Relaxed structures from a DFT study of the gas-phase silylation SiBr4 + Si2H6 → SiH3SiBr3 + SiH3Br

They can include metastable forms and fragments. Learned potentials proposed many of the starting structures.

A free molecule (3 Br, 3 H and 2 Si atoms, singlet), relaxed in ωB97X-D3(BJ):
8
pbc="F F F"
Si 0.7 0.218 1.034
H 2.002 -0.476 0.874
H 0.904 1.682 1.161
H -0.03 -0.31 2.212
Si -0.577 -0.179 -0.853
Br 0.449 0.578 -2.646
Br -0.921 -2.338 -1.101
Br -2.526 0.825 -0.68
